Relaxed surfaces of Ag2CdSnSeS3 (Cm)

Miller indices refer to the conventional cell with roughly a = 8.4 Å, b = 8.3 Å, c = 7.3 Å, beta = 124.6°. A slab's termination, or an adsorbate's site, needn't be the most stable one. Unless it was free, the lattice is the bulk crystal's, which may come from another functional.

A (001) slab (6 Ag, 3 Cd, 9 S, 3 Se and 3 Sn atoms), relaxed in r2SCAN+rVV10 with the first 14 atoms held:
24
Lattice="5.7653 0 0 -0.0865 5.7646 0 0 0 32.4017" pbc="T T F"
S 2.793 2.927 11.51
Se -0.038 5.717 11.672
Ag 1.49 1.604 13.201
Ag 4.097 4.25 13.201
S 2.909 0.099 14.651
S 5.624 2.854 14.651
Sn 4.288 1.455 16.115
Cd 1.351 4.348 16.087
S 5.694 0.07 17.51
Se 2.862 2.86 17.672
Ag 1.232 1.393 19.201
Ag 4.304 4.512 19.201
S -0.042 3.006 20.652
S 2.672 5.761 20.652
Ag 1.435 1.435 8.35
S 5.628 3.154 8.601
S 2.925 5.485 8.603
Cd 4.313 1.446 10.042
Sn 1.392 4.322 10.102
Cd 4.251 1.498 22.129
Sn 1.349 4.354 22.112
S 2.938 3.217 23.564
Se 5.447 5.476 23.711
Ag 1.389 1.507 23.911

A (010) slab (6 Ag, 3 Cd, 9 S, 3 Se and 3 Sn atoms), relaxed in r2SCAN+rVV10:
24
Lattice="7.2516 0 0 -2.6394 6.7972 0 0 0 26.3596" pbc="T T F"
S 4.864 4.392 7.04
Ag 2.706 4.144 7.879
Se 6.036 0.89 8.728
Sn 5.738 3.431 8.984
S 0.79 4.291 9.229
Cd 1.191 6.744 9.619
Ag 2.341 3.314 10.993
Ag 4.232 6.7 11.014
S 4.697 4.175 11.077
S 2.155 0.79 11.264
S 5.738 0.72 13.18
Cd 5.842 3.287 13.18
Se 1.061 4.254 13.18
Sn 0.769 6.777 13.18
S 2.155 0.79 15.095
S 4.697 4.175 15.283
Ag 4.232 6.7 15.345
Ag 2.341 3.314 15.367
Cd 1.191 6.744 16.74
S 0.79 4.291 17.131
Sn 5.738 3.431 17.375
Se 6.036 0.89 17.632
Ag 2.706 4.144 18.48
S 4.864 4.392 19.32

A (001) slab (6 Ag, 3 Cd, 9 S, 3 Se and 3 Sn atoms), relaxed in r2SCAN+rVV10 with the first 12 atoms held:
24
Lattice="5.7653 0 0 -0.0865 5.7646 0 0 0 30.8727" pbc="T T F"
S 2.793 2.927 11.51
Se -0.038 5.717 11.672
Ag 1.49 1.604 13.201
Ag 4.097 4.25 13.201
S 2.909 0.099 14.651
S 5.624 2.854 14.651
Sn 4.288 1.455 16.115
Cd 1.351 4.348 16.087
S 5.694 0.07 17.51
Se 2.862 2.86 17.672
Ag 1.232 1.393 19.201
Ag 4.304 4.512 19.201
Ag 0.986 0.957 7.496
Ag 4.736 4.764 7.496
S 0.024 2.871 8.548
S 2.809 5.697 8.548
Cd 4.297 1.447 10.122
Sn 1.395 4.305 10.09
S 2.761 0.002 20.582
S 5.719 3.004 20.582
Cd 4.218 1.524 22.117
Sn 1.35 4.35 22.101
S 2.72 2.999 23.487
Se 5.764 0.002 23.597

A (111) slab (8 Ag, 4 Cd, 12 S, 4 Se and 4 Sn atoms), relaxed in r2SCAN+rVV10 with the first 12 atoms held:
32
Lattice="5.7653 0 0 2.7781 10.5046 0 0 0 26.9397" pbc="T T F"
S 2.956 0.876 11.249
Ag 7.261 9.406 11.642
Se 5.631 7.328 12.059
Cd 1.376 5.201 12.51
S 5.67 3.138 12.823
Ag 1.324 1.073 13.154
S 2.799 9.526 13.786
Sn 4.204 7.592 14.14
S 2.869 5.607 14.542
Ag 4.396 3.633 14.935
Se 2.766 1.555 15.352
Cd 7.055 9.933 15.803
S 5.724 10.46 7.301
S 5.961 6.482 7.612
Sn 6.714 8.605 8.251
Se 5.503 2.512 8.64
Ag 6.883 4.676 9.016
Cd 1.396 0.574 9.205
S 2.897 8.784 9.619
Ag 4.563 6.758 9.662
S 3.014 4.883 10.549
Sn 4.303 2.843 10.834
S 5.73 7.765 16.022
Ag 1.726 5.883 16.828
S 5.764 3.835 17.043
Sn 1.263 1.785 17.402
Ag 4.067 7.471 17.719
S 2.971 10.12 17.759
Cd 3.764 4.279 18.559
Ag 4.175 0.704 18.841
Se 2.508 6.362 19.268
S 2.478 2.206 19.454

A (11-2) slab (8 Ag, 4 Cd, 12 S, 4 Se and 4 Sn atoms), relaxed in r2SCAN+rVV10 with the first 12 atoms held:
32
Lattice="5.7653 0 0 -2.7275 10.5455 0 0 0 27.2032" pbc="T T F"
Cd 1.463 2.831 11.292
S 2.972 4.863 11.617
Ag 1.668 6.913 12.255
S 2.942 9.065 12.53
Sn 4.291 0.467 12.961
Se -0.048 2.509 13.443
Ag 4.275 4.737 13.76
S 0.142 6.591 14.242
Cd -1.351 8.636 14.572
S 2.885 0.123 14.897
Ag 1.582 2.173 15.535
S 2.856 4.325 15.81
S 3.266 5.556 7.646
S 3.157 9.748 7.909
Ag 1.546 4.077 8.261
Cd 2.067 7.666 8.491
S -0.23 2.967 9.34
Ag 4.378 0.287 9.355
Sn -1.296 5.129 9.712
Se 0.025 7.262 10.154
Ag -1.722 9.388 10.211
S 2.772 0.664 11.073
Sn 1.452 6.241 16.259
Se 2.789 8.381 16.653
Ag 1.084 10.406 17.256
S -0.125 1.759 17.411
Cd 4.41 4.049 17.865
Ag -0.908 8.124 18.169
S 0.238 5.933 18.296
Sn 1.81 1.59 18.802
S -0.073 10.038 19.441
Se 2.804 3.533 19.89
